Relaxed structures: Pm-3m BaNbO3(100) on Fd-3m ZnRh2O4(100)

2 cells of BaNbO3(100) on 1 of ZnRh2O4(100), with [01-1] along [011]; the film is strained by +4.0% and +4.0% in the plane and −1.9% along its normal. The learned potential PET-MAD placed the film on the substrate, for up to three pairs of terminations. DFT then relaxed up to 6 Å on each side of the interface, with the rest of the substrate held and the rest of the film rigid, and the same atoms of each slab alone.

The interface (6 Ba, 6 Nb, 62 O, 22 Rh and 11 Zn atoms), relaxed in r2SCAN+rVV10:
107
Lattice="6.0143 0 0 0 6.0143 0 0 0 50.4" pbc="T T F"
O 1.665 3.435 7.467
Rh 0.313 4.628 7.813
O 4.829 5.679 7.921
Zn 2.681 2.93 8.918
O 6.008 1.282 9.842
O 0.009 4.556 9.806
Rh 1.445 5.937 9.838
Rh 4.527 5.96 9.792
O 2.981 1.316 9.88
O 2.994 4.582 9.94
Zn 5.99 2.848 10.925
O 1.644 0.003 11.895
O 4.38 0.005 11.89
Rh 3.003 1.497 11.951
O 1.618 3.003 12.042
O 4.376 3.005 12.045
Rh 3.007 4.51 11.962
Zn 6.002 0 13.012
O 3.007 1.62 13.999
O 3.007 4.395 13.999
Rh 1.504 3.007 14.081
Rh 4.511 3.007 14.081
O 0 1.62 14.163
O 0 4.395 14.163
Zn 3.007 0 15.144
O 1.388 3.007 16.125
O 4.627 3.007 16.125
Rh 0 1.504 16.207
Rh 0 4.511 16.207
O 1.388 0 16.289
O 4.627 0 16.289
Zn 3.007 3.007 17.27
Rh 1.504 0 18.334
Rh 4.511 0 18.334
O 0 1.388 18.252
O 0 4.627 18.252
O 3.007 1.388 18.416
O 3.007 4.627 18.416
Zn 0 3.007 19.397
O 1.62 0 20.378
O 4.395 0 20.378
Rh 3.007 1.504 20.46
O 1.62 3.007 20.542
O 4.395 3.007 20.542
Rh 3.007 4.511 20.46
Zn 0 0 21.523
O 3.007 1.62 22.505
O 3.007 4.395 22.505
Rh 1.504 3.007 22.587
Rh 4.511 3.007 22.587
O 0 1.62 22.669
O 0 4.395 22.669
Zn 3.007 0 23.65
O 1.388 3.007 24.631
O 4.627 3.007 24.631
Rh 0 1.504 24.713
Rh 0 4.511 24.713
O 1.388 0 24.795
O 4.627 0 24.795
Zn 3.004 3.001 25.782
O 6.013 1.367 26.754
O 0.002 4.625 26.762
Rh 1.514 6.008 26.836
Rh 4.508 6.008 26.834
O 3.012 1.383 26.936
O 3.003 4.633 26.946
Zn 0.108 2.984 27.895
O 1.688 6 28.874
O 4.405 5.998 28.856
Rh 3.026 1.509 28.97
O 1.692 2.978 28.977
Rh 3.06 4.423 28.984
O 4.446 2.991 29.057
Zn 0.034 5.845 29.721
O 3.179 1.616 30.972
Rh 4.55 3.126 31.069
O 5.949 4.62 31.15
Nb 3.44 1.679 32.846
Nb 0.548 4.763 32.945
O 1.771 0.187 33.01
O 4.742 0.357 33.11
O 4.745 3.216 33.104
O 1.748 3.342 33.092
O 3.186 1.745 34.932
Ba 0.318 1.756 34.873
Ba 3.38 4.746 34.886
O 0.212 4.787 34.914
Nb 3.258 1.747 36.919
O 4.766 3.253 36.941
Nb 0.264 4.761 36.946
O 1.755 0.245 36.959
O 4.763 0.251 36.952
O 1.754 3.262 36.954
Ba 0.257 1.753 38.892
Ba 3.264 4.76 38.892
O 3.263 1.753 38.952
O 0.256 4.76 38.952
O 1.76 0.249 40.957
O 4.77 0.254 40.957
Nb 3.265 1.757 40.976
O 1.763 3.261 40.957
O 4.767 3.256 40.957
Nb 0.258 4.764 40.976
Ba 0.265 1.758 42.73
Ba 3.272 4.766 42.73
O 3.253 1.746 42.915
O 0.246 4.754 42.915

The strained slab of Pm-3m BaNbO3(100) alone (6 Ba, 6 Nb and 18 O atoms), relaxed in r2SCAN+rVV10:
30
Lattice="6.0143 0 0 0 6.0143 0 0 0 23.04" pbc="T T F"
O 1.708 0.228 6.564
O 4.772 0.227 6.564
Nb 3.24 1.795 6.607
O 1.764 3.234 6.564
O 4.715 3.235 6.564
Nb 0.233 4.803 6.606
Ba 0.232 1.768 8.403
Ba 3.24 4.776 8.403
O 3.24 1.734 8.5
O 0.233 4.741 8.5
O 1.735 0.241 10.509
O 4.745 0.241 10.509
Nb 3.24 1.747 10.5
O 1.737 3.249 10.509
O 4.742 3.248 10.509
Nb 0.233 4.754 10.5
Ba 0.233 1.745 12.466
O 3.239 1.744 12.525
O 0.232 4.751 12.525
Ba 3.24 4.752 12.466
O 1.736 0.241 14.531
O 4.747 0.245 14.531
O 4.744 3.248 14.531
O 1.739 3.252 14.531
Nb 3.242 1.748 14.55
Nb 0.234 4.755 14.55
Ba 0.241 1.75 16.304
Ba 3.248 4.757 16.304
O 3.23 1.738 16.489
O 0.222 4.745 16.489

The interface (6 Ba, 6 Nb, 62 O, 22 Rh and 11 Zn atoms), relaxed in r2SCAN+rVV10:
107
Lattice="6.0143 0 0 0 6.0143 0 0 0 50.4" pbc="T T F"
O 1.665 3.435 7.469
Rh 0.313 4.628 7.814
O 4.829 5.679 7.922
Zn 2.681 2.93 8.919
O 6.008 1.282 9.843
O 0.009 4.556 9.807
Rh 1.445 5.937 9.839
Rh 4.527 5.96 9.793
O 2.981 1.316 9.881
O 2.994 4.582 9.941
Zn 5.99 2.848 10.926
O 1.644 0.003 11.896
O 4.38 0.005 11.891
Rh 3.003 1.497 11.952
O 1.618 3.003 12.043
O 4.376 3.005 12.047
Rh 3.007 4.51 11.963
Zn 6.002 0 13.013
O 3.007 1.62 14
O 3.007 4.395 14
Rh 1.504 3.007 14.082
Rh 4.511 3.007 14.082
O 0 1.62 14.164
O 0 4.395 14.164
Zn 3.007 0 15.145
O 1.388 3.007 16.127
O 4.627 3.007 16.127
Rh 0 1.504 16.209
Rh 0 4.511 16.209
O 1.388 0 16.291
O 4.627 0 16.291
Zn 3.007 3.007 17.272
Rh 1.504 0 18.335
Rh 4.511 0 18.335
O 0 1.388 18.253
O 0 4.627 18.253
O 3.007 1.388 18.417
O 3.007 4.627 18.417
Zn 0 3.007 19.398
O 1.62 0 20.379
O 4.395 0 20.379
Rh 3.007 1.504 20.461
O 1.62 3.007 20.543
O 4.395 3.007 20.543
Rh 3.007 4.511 20.461
Zn 0 0 21.525
O 3.007 1.62 22.506
O 3.007 4.395 22.506
Rh 1.504 3.007 22.588
Rh 4.511 3.007 22.588
O 0 1.62 22.67
O 0 4.395 22.67
Zn 3.007 0 23.651
O 1.388 3.007 24.632
O 4.627 3.007 24.632
Rh 0 1.504 24.714
Rh 0 4.511 24.714
O 1.388 0 24.796
O 4.627 0 24.796
Zn 3.008 2.997 25.784
O 0.008 1.375 26.757
O 0.012 4.614 26.771
Rh 1.522 6.011 26.837
Rh 4.51 6.009 26.829
O 3.014 1.386 26.917
O 3 4.631 26.937
Zn 0.139 2.974 27.923
O 4.433 5.997 28.832
O 1.71 5.996 28.87
Rh 3.06 1.504 29.004
Rh 3.102 4.438 29.003
O 1.669 2.99 29.133
O 4.474 2.998 29.095
Zn 0.085 5.655 29.714
O 3.217 1.58 30.982
Rh 4.359 3.232 31.095
O 5.71 4.781 31.274
Ba 1.38 3.031 32.023
Ba 4.223 0.131 32.752
O 1.13 0.531 33.148
O 4.144 3.3 33.086
Nb 1.164 0.137 34.906
Nb 4.165 3.139 34.935
O 2.62 4.854 35.011
O 5.727 4.85 35.043
O 2.739 1.827 35.107
O 5.573 1.821 35.099
Ba 1.158 3.261 36.916
Ba 4.168 0.258 36.953
O 1.159 0.373 36.989
O 4.162 3.397 36.981
Nb 1.159 0.335 38.973
O 2.661 1.837 38.978
O 5.671 1.843 38.977
Nb 4.166 3.342 38.973
O 5.668 4.844 38.978
O 2.664 4.85 38.977
O 1.159 0.311 40.996
O 4.167 3.318 40.996
Ba 4.165 0.382 41.051
Ba 1.158 3.389 41.051
Nb 1.155 0.486 42.888
O 2.595 1.812 42.935
O 5.735 1.812 42.936
Nb 4.162 3.494 42.888
O 2.728 4.819 42.936
O 5.602 4.819 42.935

The strained slab of Pm-3m BaNbO3(100) alone (6 Ba, 6 Nb and 18 O atoms), relaxed in r2SCAN+rVV10:
30
Lattice="6.0143 0 0 0 6.0143 0 0 0 23.04" pbc="T T F"
O 1.171 0.329 6.572
O 4.178 3.336 6.572
Ba 4.183 0.333 6.736
Ba 1.176 3.34 6.736
Nb 1.175 0.331 8.485
O 2.677 1.833 8.511
O 5.685 1.835 8.511
Nb 4.182 3.338 8.485
O 2.678 4.842 8.511
O 5.684 4.84 8.511
O 1.173 0.33 10.502
O 4.181 3.337 10.502
Ba 4.182 0.328 10.575
Ba 1.175 3.335 10.575
Nb 1.176 0.331 12.526
O 2.678 1.833 12.531
O 5.688 1.839 12.53
Nb 4.183 3.338 12.526
O 2.681 4.846 12.53
O 5.685 4.84 12.531
O 1.176 0.307 14.548
O 4.184 3.314 14.548
Ba 4.182 0.378 14.604
Ba 1.175 3.385 14.604
Nb 1.172 0.482 16.44
Nb 4.179 3.49 16.44
O 2.612 1.808 16.487
O 5.752 1.808 16.488
O 2.745 4.815 16.488
O 5.619 4.816 16.487
